Relaxed structures: amorphous SiO2/HfO2 with an oxide layer of 50% B and 50% Ta

Each slab has the added oxide between SiO2 below and HfO2 above. Learned potentials melted, quenched and relaxed it. DFT then relaxed only its middle, for up to 12 steps.

A slab (B4Hf24O112Si24Ta4), relaxed in r2SCAN:
168
Lattice="10.5 0 0 0 10.5 0 0 0 29" pbc="T T F"
O 9.89 1.242 5.136
O 2.17 0.05 5.177
O 4.675 0.869 5.202
O 7.197 1.579 5.379
O 4.207 8.718 5.538
O 5.341 3.475 5.657
Si 0.76 0.581 5.829
Si 3.661 10.243 5.807
Si 5.706 1.906 5.922
O 4.379 6.017 5.916
O 2.787 3.875 6.019
Si 8.631 1.666 6.129
Si 4.265 4.461 6.371
Si 4.683 7.5 6.529
O 0.191 9.733 6.536
O 8.65 3.185 6.718
O 0.354 4.46 6.687
O 1.183 1.843 6.755
O 6.298 7.531 6.79
Si 1.56 3.396 6.966
O 8.454 5.859 7.093
Si 9.352 4.511 7.322
O 8.646 0.603 7.372
O 3.704 10.429 7.432
O 5.608 1.663 7.539
Si 7.62 7.162 7.677
O 8.622 8.437 7.674
Si 9.533 9.768 7.679
O 3.813 7.754 7.885
O 4.452 4.374 7.995
Si 4.726 0.668 8.462
O 2.054 3.38 8.511
O 6.758 6.156 8.767
O 9.582 4.357 8.918
Si 5.517 5.112 9.133
O 10.263 9.962 9.103
O 5.731 10.102 9.146
Si 3.47 7.198 9.396
O 3.897 1.605 9.52
O 2.127 6.281 9.693
Si 2.534 2.481 9.752
O 4.586 6.155 9.95
O 1.423 1.359 10.082
O 6.022 3.882 10.078
O 3.443 8.592 10.234
Si 0.302 0.254 10.402
Si 9.343 4.917 10.427
O 6.906 1.365 10.563
O 8.718 6.452 10.597
Si 6.508 10.261 10.576
O 7.656 9.062 10.664
O 2.649 3.695 10.847
Si 1.915 5.173 10.916
Si 6.966 2.957 11.043
O 9.586 0.99 11.148
O 8.399 3.757 11.073
O 0.317 4.945 11.099
O 0.829 9.629 11.435
Si 8.14 7.709 11.505
Si 3.988 9.005 11.71
O 5.355 9.867 11.669
O 2.476 5.823 12.292
O 6.865 7.22 12.378
B 9.336 1.242 12.464
O 4.095 7.58 12.463
O 2.88 9.879 12.525
O 6.576 2.879 12.623
O 9.328 8.106 12.556
B 1.526 9.609 12.597
O 8.125 0.797 12.939
B 3.141 6.769 13.004
O 10.219 1.914 13.25
Si 7.088 1.778 13.737
O 0.941 9.279 13.81
Si 6.543 7.131 13.976
O 5.797 0.918 14.232
O 5.659 5.791 14.233
O 2.838 6.935 14.328
Ta 9.738 7.924 14.407
O 4.495 3.341 14.484
O 5.728 8.455 14.483
O 0.249 6.346 14.558
O 2.213 1.299 14.668
O 8.044 7.052 14.656
Ta 4.116 1.525 14.94
O 1.639 4.014 14.852
Hf 0.399 2.431 15.012
O 7.896 2.386 14.994
O 3.823 9.798 15.223
Si 5.052 4.685 15.252
O 8.841 9.502 15.262
B 4.713 8.704 15.396
Ta 1.905 5.698 15.487
Hf 1.784 9.893 15.732
O 0.324 0.768 16.136
O 3.753 5.21 16.104
O 0.571 8.308 16.118
O 6.204 4.259 16.312
O 9.872 3.574 16.39
O 4.593 7.951 16.503
O 4.199 1.637 16.713
Hf 7.885 3.021 16.923
Ta 8.244 9.803 17
O 1.183 5.945 17.264
O 6.38 10.146 17.309
O 7.774 8.073 17.416
O 8.705 1.226 17.647
O 1.791 9.955 17.822
O 6.271 2.556 18.099
O 1.057 2.695 18.148
Hf 5.824 8.151 18.108
Hf 0.213 0.85 18.23
O 6.183 6.164 18.156
Hf 0.417 7.836 18.199
Hf 10.406 4.564 18.269
O 9.706 9.488 18.26
Hf 5.369 4.345 18.365
O 8.436 4.314 18.435
Hf 5.209 0.853 18.564
O 9.614 6.513 18.86
O 4.362 9.323 18.919
O 3.565 4.034 18.969
O 3.386 1.182 19.417
Hf 2.288 2.852 19.819
Hf 7.607 6.111 19.762
O 1.462 8.173 19.812
Hf 2.719 9.807 19.932
O 0.801 4.329 20.029
O 6.592 7.803 20.001
O 1.02 0.83 20.066
O 6.304 4.588 20.088
O 6.087 0.829 20.165
O 4.421 2.685 21.71
O 9.672 2.679 21.706
O 4.414 6.195 21.714
O 9.666 6.189 21.706
O 4.412 9.692 21.711
O 9.662 9.69 21.704
O 1.699 2.687 21.898
O 6.949 2.687 21.898
O 1.692 6.189 21.905
O 6.941 6.19 21.907
O 1.69 9.69 21.905
O 6.94 9.688 21.906
Hf 0.578 0.939 22.19
Hf 5.828 0.939 22.193
Hf 0.583 4.435 22.189
Hf 5.832 4.436 22.194
Hf 0.577 7.94 22.191
Hf 5.825 7.94 22.199
Hf 3.165 2.687 23.292
Hf 8.416 2.684 23.289
Hf 3.163 6.189 23.296
Hf 8.416 6.187 23.291
Hf 3.161 9.69 23.295
Hf 8.413 9.688 23.291
O 2.014 0.942 23.72
O 4.456 0.94 23.667
O 7.266 0.94 23.719
O 9.706 0.934 23.664
O 2.019 4.436 23.718
O 4.46 4.438 23.663
O 7.272 4.435 23.719
O 9.711 4.433 23.657
O 2.014 7.939 23.718
O 4.455 7.944 23.671
O 7.267 7.938 23.721
O 9.707 7.939 23.661

A slab (B4Hf24O112Si24Ta4), relaxed in r2SCAN:
168
Lattice="10.5 0 0 0 10.5 0 0 0 29" pbc="T T F"
O 2.688 8.373 5.083
O 5.634 8.903 5.123
O 8.114 7.74 5.18
O 8.917 5.226 5.415
O 0.233 7.231 5.404
O 9.83 2.774 5.627
O 7.098 3.295 5.831
O 2.514 5.866 5.753
Si 9.237 6.753 5.843
Si 4.132 8.754 5.785
O 1.936 1.716 5.903
Si 1.753 7.309 5.93
Si 7.04 8.724 5.927
O 4.581 2.198 6.093
Si 8.638 3.799 6.128
O 4.945 4.82 6.073
O 7.721 10.191 6.146
O 3.812 10.216 6.393
O 10.269 0.332 6.499
Si 0.407 1.832 6.455
Si 5.612 3.394 6.497
Si 3.354 1.25 6.604
Si 3.883 5.871 6.648
O 4.424 7.41 6.673
Si 8.854 0.055 7.258
O 6.888 8.104 7.448
O 9.16 6.843 7.466
O 1.863 7.658 7.55
O 8.757 3.938 7.755
O 0.353 2.418 7.993
O 8.46 1.379 8.108
O 5.71 3.415 8.101
O 3.043 1.366 8.172
O 3.432 5.638 8.203
Si 8.254 7.881 8.32
O 9.001 9.326 8.303
Si 9.342 2.672 8.586
Si 2.546 6.866 8.828
Si 5.409 3.321 9.612
Si 3.48 1.09 9.723
O 7.854 7.22 9.698
O 3.608 7.683 9.716
O 1.336 6.591 9.872
O 4.881 1.927 10.039
O 9.162 2.856 10.141
O 3.926 10.112 10.051
O 5.535 4.52 10.572
O 2.407 1.694 10.716
Si 4.102 8.721 10.848
O 0.523 8.944 11.121
Si 0.706 7.297 11.215
Si 8.328 7.444 11.231
O 5.617 8.376 11.289
O 9.733 6.678 11.404
O 8.465 9.058 11.397
Si 9.692 2.526 11.668
O 0.66 3.24 11.712
O 9.862 0.875 11.758
O 3.339 3.9 11.835
Si 2.17 2.737 11.955
Si 9.829 9.763 11.963
Si 4.789 4.571 12.117
O 7.295 6.719 12.23
O 3.395 8.72 12.29
O 4.678 6.149 12.362
O 1.573 6.966 12.532
Si 5.82 7.312 12.523
O 8.64 3.187 12.655
O 5.842 3.86 13.057
O 2.3 2.05 13.385
Si 2.433 8.048 13.416
O 9.794 9.298 13.513
O 1.563 9.32 13.901
O 5.724 7.86 14.011
Ta 7.409 3.526 14.227
O 7.212 1.602 14.302
B 0.302 9.074 14.412
O 0.444 3.866 14.604
O 2.896 7.311 14.778
O 8.497 5.016 14.943
B 8.304 1.358 15.113
Ta 1.89 2.768 15.152
O 8.823 0.201 15.426
O 8.845 2.593 15.499
O 3.408 3.77 15.473
O 0.151 8.521 15.649
O 6.299 3.821 15.739
Ta 6.017 7.935 15.901
O 7.725 8.344 16.048
O 1.966 1.215 16.117
Ta 9.792 4.301 16.15
O 5.047 1.137 16.264
Hf 1.775 7.231 16.465
O 4.85 9.281 16.539
Hf 4.808 3.008 16.73
O 0.413 5.796 16.733
O 5.853 6.351 16.831
B 4.483 0.072 16.893
O 0.946 3.337 16.982
Hf 9.162 9.641 17.05
O 10.276 0.651 17.683
O 1.927 8.707 17.689
O 8.767 3.949 17.817
O 3.592 0.292 17.905
O 2.857 6.241 17.951
O 7.561 10.194 18.009
Hf 1.496 1.43 18.163
O 3.22 3.086 18.207
O 8.299 6.706 18.165
Hf 6.954 5.279 18.282
O 5.776 3.484 18.461
Hf 1.623 4.653 18.604
O 10.314 8.546 18.727
B 1.069 9.14 18.657
O 0.573 2.894 19.392
O 1.481 10.227 19.371
O 5.229 8.91 19.533
O 0.299 5.662 19.576
O 5.694 5.964 19.594
Hf 9.138 3.147 19.791
Hf 3.961 6.761 19.765
Hf 9.308 6.996 19.768
Hf 3.645 10.148 19.843
Hf 6.878 10.158 19.782
O 5.331 1.098 19.931
Hf 4.385 2.879 19.914
O 3.026 4.905 20.21
O 8.137 4.914 20.21
O 8.06 1.538 20.254
O 2.852 1.582 20.29
O 2.818 8.331 20.359
O 7.972 8.511 20.37
O 4.058 3.228 21.955
O 9.309 3.22 21.957
O 4.064 6.72 21.955
O 9.313 6.723 21.954
O 4.063 10.218 21.958
O 9.312 10.22 21.957
O 1.539 6.723 22.147
O 6.787 10.221 22.149
O 1.533 3.221 22.152
O 6.783 3.222 22.151
O 6.788 6.723 22.154
O 1.536 10.222 22.152
Hf 2.649 1.472 22.441
Hf 7.901 1.472 22.441
Hf 2.652 4.973 22.439
Hf 7.9 4.972 22.44
Hf 2.655 8.473 22.441
Hf 7.905 8.472 22.442
Hf 0.063 3.22 23.541
Hf 5.313 3.222 23.538
Hf 0.07 6.721 23.536
Hf 5.317 6.721 23.541
Hf 0.067 10.219 23.541
Hf 5.32 10.22 23.539
O 4.023 1.477 23.91
O 9.272 1.472 23.914
O 4.02 4.975 23.915
O 9.273 4.975 23.911
O 4.028 8.471 23.915
O 9.279 8.473 23.914
O 1.213 1.47 23.968
O 6.463 1.47 23.964
O 1.214 4.972 23.962
O 6.462 4.97 23.965
O 1.22 8.47 23.964
O 6.469 8.473 23.966

A slab (B4Hf24O112Si24Ta4), relaxed in r2SCAN:
168
Lattice="10.5 0 0 0 10.5 0 0 0 29" pbc="T T F"
O 8.064 9.692 5.04
O 6.904 7.275 5.282
O 8.141 2.042 5.481
O 1.143 9.414 5.545
O 1.685 6.778 5.551
O 9.667 7.594 5.556
O 4.306 6.373 5.678
Si 8.178 8.204 5.745
O 1.596 1.596 5.859
O 2.412 4.269 5.919
Si 8.206 0.493 6.035
Si 0.683 7.931 6.079
O 10.346 3.455 6.234
Si 2.838 5.842 6.205
Si 5.647 7.048 6.334
Si 0.858 0.258 6.427
O 9.749 0.4 6.549
Si 1.409 3.101 6.492
Si 8.802 3.103 6.558
O 8.108 4.556 6.733
O 6.993 0.261 7.13
O 5.395 8.51 7.063
O 7.948 8.412 7.366
O 6.148 6.028 7.482
O 0.767 7.976 7.709
O 2.857 6.079 7.799
Si 6.639 9.309 7.798
O 8.52 2.298 7.955
O 1.36 10.481 7.95
O 1.627 2.932 8.079
Si 7.375 5.182 8.05
Si 0.899 9.18 8.8
O 6.852 3.969 8.984
O 8.39 5.968 9.043
Si 7.59 2.555 9.275
Si 3.063 5.909 9.369
O 9.892 9.181 9.415
O 6.435 9.292 9.381
O 6.616 1.326 9.676
Si 1.773 3.223 9.671
O 4.622 5.604 9.677
O 2.018 4.797 9.849
O 1.812 9.537 10.12
O 2.658 7.143 10.328
O 3.029 2.539 10.45
O 0.438 2.882 10.489
Si 6.751 10.427 10.494
O 8.425 2.7 10.62
Si 8.363 6.006 10.68
Si 9.325 8.956 10.906
O 8.677 7.511 11.132
Si 5.285 5.555 11.167
O 6.877 5.662 11.207
O 8.224 10.134 11.154
O 9.443 4.976 11.326
Si 9.674 3.358 11.372
Si 1.565 9.612 11.718
O 5.683 10.293 11.678
O 4.799 4.145 11.759
Si 3.643 3.019 11.891
Si 3.079 7.203 11.913
O 4.652 6.811 11.995
O 0.038 9.082 11.964
O 2.692 8.681 12.41
O 1.611 0.506 12.554
O 4.359 1.796 12.59
O 2.239 6.161 12.807
Si 5.562 0.824 12.93
O 9.677 2.714 12.854
O 2.497 3.58 12.899
O 7.013 1.493 13.159
Si 2.515 4.921 13.82
B 1.355 0.385 13.911
Hf 8.79 1.366 13.964
O 5.136 0.057 14.262
O 0.027 0.341 14.392
O 3.976 5.116 14.536
O 2.261 0.099 14.868
O 5.702 7.629 14.936
O 1.412 4.897 14.985
O 7.897 10.22 15.387
B 4.94 0.33 15.57
O 0.529 7.845 15.645
O 8.791 2.317 15.706
O 6.542 5.271 15.752
Ta 4.747 6.25 15.863
Ta 6.9 8.638 16.09
O 4.836 1.572 16.156
O 8.176 7.314 16.196
Hf 1.033 9.609 16.157
O 3.05 7.053 16.267
O 9.598 4.52 16.378
O 5.018 9.732 16.37
Hf 1.038 6.15 16.465
B 9.443 3.166 16.616
Ta 7.901 5.42 16.959
Hf 8.438 0.684 17.257
B 5.406 1.858 17.385
O 5.582 7.499 17.449
O 10.123 10.064 17.525
O 4.665 5.184 17.587
O 6.673 1.505 17.712
O 9.83 2.464 17.718
O 7.412 3.859 17.805
O 2.105 9.455 17.774
O 7.368 9.454 17.785
O 2.114 5.378 17.992
Hf 3.994 8.882 17.96
O 10.27 6.428 18.24
O 4.761 2.615 18.315
Ta 3.405 3.964 18.529
O 1.892 2.88 18.591
O 7.555 6.271 18.706
O 4.959 10.011 19.088
O 8.622 0.581 19.325
O 3.665 7.385 19.317
Hf 5.487 6.359 19.378
Hf 0.167 2.942 19.629
Hf 10.289 9.795 19.58
Hf 7.137 2.998 19.683
Hf 1.99 6.396 19.813
Hf 6.846 9.868 19.774
O 8.924 3.952 19.882
Hf 9.195 6.485 19.89
O 8.798 8.461 19.942
O 3.587 4.904 20.079
O 6.125 4.594 20.248
O 0.786 7.997 20.234
O 0.527 1.059 20.255
O 0.743 4.83 20.313
O 6.136 7.987 20.312
O 6.337 1.25 20.374
O 2.195 2.883 21.925
O 7.45 2.88 21.933
O 2.199 6.379 21.925
O 7.45 6.373 21.93
O 2.195 9.876 21.924
O 7.444 9.882 21.932
O 4.92 2.879 22.119
O 10.171 2.883 22.13
O 4.923 6.379 22.127
O 10.171 6.383 22.122
O 4.918 9.882 22.127
O 10.164 9.879 22.117
Hf 0.78 1.129 22.405
Hf 6.035 1.131 22.416
Hf 0.785 4.633 22.41
Hf 6.037 4.628 22.413
Hf 0.784 8.133 22.407
Hf 6.033 8.13 22.413
Hf 3.447 2.878 23.509
Hf 8.698 2.88 23.52
Hf 3.447 6.378 23.513
Hf 8.7 6.379 23.515
Hf 3.444 9.879 23.512
Hf 8.698 9.878 23.514
O 2.148 1.129 23.878
O 4.589 1.134 23.937
O 7.401 1.133 23.892
O 9.843 1.125 23.933
O 2.149 4.634 23.888
O 4.591 4.625 23.932
O 7.401 4.629 23.891
O 9.845 4.634 23.938
O 2.151 8.131 23.882
O 4.593 8.128 23.938
O 7.404 8.129 23.884
O 9.846 8.132 23.935

A slab (B4Hf24O112Si24Ta4), relaxed in r2SCAN:
168
Lattice="10.5 0 0 0 10.5 0 0 0 29" pbc="T T F"
O 3.106 8.949 5.042
O 0.48 10.253 5.071
O 5.95 8.423 5.193
O 4.925 0.256 5.522
O 8.492 9.428 5.63
Si 4.584 9.181 5.72
O 8.967 1.576 5.771
Si 1.683 9.349 5.765
Si 9.61 0.079 5.949
O 7.892 6.78 5.868
Si 7.364 8.308 6.037
O 0.907 7.991 6.158
O 6.48 2.259 6.285
O 8.209 4.13 6.461
O 10.202 5.732 6.581
Si 5.309 1.259 6.726
Si 8.014 2.541 6.693
Si 8.597 5.654 6.812
O 3.987 2.076 7.095
O 2.145 10.183 7.077
Si 0.682 6.831 7.237
O 4.511 8.769 7.314
O 10.131 0.107 7.507
O 2.105 6.207 7.608
O 7.072 8.589 7.62
O 5.833 0.377 7.989
Si 1.116 0.447 8.07
O 1.533 2.036 8.055
O 8.243 2.182 8.265
Si 3.064 2.583 8.293
Si 5.747 9.278 8.259
O 3.358 4.165 8.361
O 8.265 6.064 8.362
O 0.012 7.313 8.641
Si 2.675 5.5 8.928
Si 9.084 6.979 9.417
O 1.336 10.235 9.469
O 3.842 6.449 9.644
O 3.537 1.915 9.71
O 5.391 8.718 9.726
Si 7.923 1.824 9.753
O 7.771 0.237 9.916
O 8.633 8.443 9.891
O 1.579 5.137 10.087
Si 4.9 7.356 10.509
O 6.753 2.683 10.561
O 8.712 6.186 10.815
O 6.284 6.514 10.769
Si 8.616 9.718 10.842
O 9.066 2.268 10.857
Si 1.151 10.257 11.059
Si 3.184 1.963 11.293
O 10.075 10.188 11.332
B 7.487 6.455 11.435
O 1.839 1.104 11.609
Si 1.712 4.621 11.641
O 2.851 3.488 11.696
O 1.855 8.952 11.684
Si 7.811 2.73 11.834
O 4.233 7.883 11.905
O 4.411 1.392 12.177
O 0.294 4.112 12.211
O 7.836 9.526 12.241
O 8.156 4.075 12.608
O 2.199 5.83 12.574
Si 3.031 8.599 12.742
O 7.489 6.736 12.774
O 7.438 1.617 12.916
Si 9.621 4.338 13.284
Si 7.424 0.074 13.395
Si 4.535 0.597 13.603
O 3.415 9.936 13.558
B 8.505 6.776 13.673
O 9.53 5.879 13.762
B 2.084 6.345 13.834
O 5.907 10.245 13.776
O 2.428 7.674 13.94
O 9.709 3.31 14.532
O 8.475 7.763 14.625
O 8.423 0.066 14.674
O 4.483 1.655 14.808
O 1.235 2.043 14.958
O 1.681 5.705 14.951
B 10.467 2.391 15.198
O 5.431 4.687 15.953
Hf 5.106 2.748 16.334
O 9.939 1.768 16.372
O 3.662 7.059 16.42
Ta 8.358 0.564 16.51
O 6.961 1.743 16.539
Ta 8.665 7.848 16.491
O 3.176 3.151 16.737
Hf 1.653 6.654 16.717
Hf 1.855 1.577 16.841
O 10.112 6.699 16.764
O 7.297 9.397 16.849
O 9.854 9.398 16.838
Ta 5.278 6.29 16.919
O 7.145 6.701 16.887
O 3.115 0.108 17.089
O 1.543 8.263 18.168
O 1.935 5.524 18.297
O 4.975 2.724 18.386
O 5.214 7.991 18.376
O 1.001 0.333 18.456
O 1.594 2.743 18.529
O 4.851 5.404 18.504
O 8.598 0.296 18.557
O 8.656 8.066 18.681
Hf 3.474 9.392 18.674
O 5.215 0.013 18.763
Hf 3.27 3.835 18.837
Ta 10.373 9.314 18.857
Hf 6.833 9.285 18.95
Hf 1.423 1.503 20.14
Hf 5.224 1.561 20.083
Hf 1.605 6.576 20.084
Hf 5.104 6.657 20.144
O 3.323 7.727 20.092
Hf 8.562 1.546 20.236
O 6.914 2.576 20.199
Hf 8.547 6.54 20.225
O 0.064 7.932 20.199
O 3.345 2.508 20.367
O 10.232 2.521 20.391
O 6.782 7.857 20.384
O 3.08 10.423 20.357
O 6.922 5.392 20.512
O 10.255 5.453 20.519
O 10.248 10.413 20.541
O 6.918 0.026 20.601
O 3.275 5.203 20.554
O 1.559 1.146 22.215
O 5.06 1.146 22.219
O 8.56 1.147 22.218
O 1.561 6.398 22.224
O 5.06 6.394 22.221
O 8.563 6.398 22.221
O 1.563 3.871 22.414
O 5.062 3.867 22.415
O 8.563 3.871 22.419
O 1.563 9.119 22.417
O 5.063 9.117 22.413
O 8.562 9.119 22.415
Hf 3.313 4.985 22.704
Hf 6.813 4.983 22.703
Hf 10.313 4.986 22.706
Hf 3.314 10.232 22.699
Hf 6.813 10.234 22.702
Hf 10.311 10.234 22.7
Hf 1.562 2.396 23.801
Hf 5.062 2.395 23.805
Hf 8.562 2.396 23.804
Hf 1.561 7.648 23.809
Hf 5.062 7.647 23.805
Hf 8.562 7.647 23.806
O 3.312 1.1 24.169
O 6.813 1.1 24.176
O 10.312 1.101 24.172
O 3.312 3.542 24.229
O 6.811 3.541 24.23
O 10.315 3.541 24.228
O 3.314 6.351 24.177
O 6.812 6.351 24.175
O 10.311 6.352 24.18
O 3.313 8.793 24.229
O 6.81 8.792 24.23
O 10.311 8.795 24.228

A slab (B4Hf24O112Si24Ta4), relaxed in r2SCAN:
168
Lattice="10.5 0 0 0 10.5 0 0 0 29" pbc="T T F"
O 5.563 3.87 5.15
O 8.309 4.967 5.164
O 2.836 3.386 5.384
O 0.028 6.51 5.423
O 0.514 9.245 5.539
O 0.252 3.848 5.647
O 1.137 1.319 5.842
Si 7.028 4.199 5.851
Si 9.777 5.136 5.886
O 6.629 0.207 6.044
Si 4.324 3.213 6.026
O 9.182 0.542 6.063
O 7.637 2.713 6.06
Si 1.472 2.885 6.12
O 4.456 1.588 6.155
O 4.326 9.26 6.203
Si 0.607 7.782 6.253
Si 0.201 0.11 6.374
Si 5.103 0.162 6.596
Si 7.81 1.194 6.56
O 2.194 7.564 6.572
O 6.644 5.121 7.147
Si 3.623 8.075 7.142
O 4.365 4.037 7.448
O 4.559 6.758 7.356
O 9.522 5.233 7.473
O 10.154 7.907 7.577
O 1.792 2.909 7.712
Si 5.218 5.362 7.915
O 0.399 10.289 7.996
O 5.194 0.178 8.204
O 7.838 1.337 8.161
O 3.38 8.829 8.568
Si 10.381 8.952 8.809
Si 10.063 4.824 8.913
O 1.168 5.294 9.017
Si 1.586 3.684 9.078
O 0.009 3.267 9.268
Si 4.066 10.105 9.264
O 5.434 5.225 9.49
O 9.085 9.833 9.48
O 2.941 0.733 9.605
Si 8.253 0.744 9.625
O 8.879 4.96 9.986
O 2.73 3.309 10.118
O 0.37 8.116 10.096
O 6.968 0.37 10.523
O 8.801 2.021 10.486
Si 3.146 1.879 10.747
O 4.73 9.745 10.715
Si 8.668 3.582 10.933
Si 5.94 4.969 11.016
O 4.714 1.791 11.185
O 7.077 3.81 11.256
Si 5.633 0.451 11.362
O 6.552 6.409 11.427
Si 10.265 7.964 11.616
O 8.645 7.994 11.714
O 4.66 4.6 11.925
O 2.139 1.649 11.99
O 9.791 3.816 12.099
O 0.257 6.574 12.286
O 0.37 9.214 12.44
Si 7.543 7.084 12.489
O 2.191 4.771 12.915
O 5.966 0.328 12.959
Ta 0.377 4.922 13.221
O 8.292 6.007 13.411
O 6.589 8.062 13.419
Si 2.058 1.692 13.594
Ta 4.212 5.074 13.756
O 4.451 6.956 13.867
Si 0.696 9.463 13.996
O 3.596 1.85 14.125
B 5.365 7.946 14.052
O 1.613 0.254 14.156
O 1.131 2.827 14.265
O 5.953 4.681 14.309
O 1.467 8.184 14.603
Ta 6.216 0.059 14.786
O 9.808 9.695 14.782
O 9.87 4.506 14.884
O 5.08 8.99 14.909
O 7.931 0.91 15.088
Hf 7.808 5.036 15.127
O 1.304 5.901 15.107
O 3.371 4.387 15.266
B 0.889 7.172 15.344
B 3.89 1.784 15.45
O 5.142 1.239 15.737
Si 8.785 10.243 15.867
Hf 1.402 3.991 15.953
O 7.404 9.343 16.041
O 7.452 3.324 16.229
O 7.228 6.579 16.152
O 10.411 7.469 16.234
O 3.07 2.165 16.466
O 9.45 10.321 17.35
O 0.296 3.153 17.458
Hf 6.808 7.928 17.472
O 2.42 4.469 17.742
O 4.996 6.962 17.684
O 1.963 7.066 17.837
O 5.498 4.417 17.856
O 8.572 4.941 17.919
O 5.25 9.495 17.861
O 1.908 9.596 17.861
Ta 7.293 3.46 18.04
Hf 0.235 8.214 18.02
Hf 3.947 3.142 18.097
O 8.725 7.881 18.292
Hf 3.562 8.232 18.262
O 5.788 2.021 18.422
O 8.356 2.123 18.842
B 0.284 3.001 18.791
O 3.446 1.539 19.233
Hf 5.321 0.324 19.326
Hf 8.991 0.364 19.314
O 0.343 1.68 19.321
Hf 1.912 5.626 19.323
Hf 1.873 0.341 19.408
Hf 5.287 5.75 19.4
Hf 8.66 6.118 19.457
O 0.14 6.716 19.491
O 6.826 7.043 19.472
O 0.361 4.05 19.719
O 7.185 10.039 19.729
O 3.563 6.867 19.783
O 0.12 9.595 19.813
O 3.702 4.264 19.867
O 7.081 4.466 19.903
O 3.61 9.571 19.878
O 1.884 0.242 21.496
O 5.389 0.24 21.495
O 8.888 0.244 21.496
O 1.893 5.493 21.509
O 5.392 5.492 21.509
O 8.895 5.497 21.515
O 1.888 2.966 21.7
O 5.391 2.965 21.698
O 8.891 2.969 21.704
O 1.893 8.213 21.693
O 5.391 8.211 21.694
O 8.892 8.216 21.701
Hf 0.141 4.084 21.997
Hf 3.641 4.081 21.989
Hf 7.141 4.083 21.994
Hf 0.143 9.331 21.977
Hf 3.642 9.329 21.975
Hf 7.14 9.329 21.979
Hf 1.888 1.491 23.084
Hf 5.389 1.491 23.082
Hf 8.888 1.491 23.085
Hf 1.894 6.746 23.091
Hf 5.392 6.745 23.092
Hf 8.894 6.748 23.098
O 3.639 0.198 23.447
O 0.136 0.196 23.453
O 7.138 0.196 23.452
O 0.139 2.638 23.518
O 3.639 2.639 23.513
O 7.138 2.638 23.517
O 3.644 5.449 23.464
O 7.142 5.45 23.469
O 0.149 5.45 23.472
O 0.146 7.894 23.511
O 3.642 7.894 23.512
O 7.14 7.893 23.513
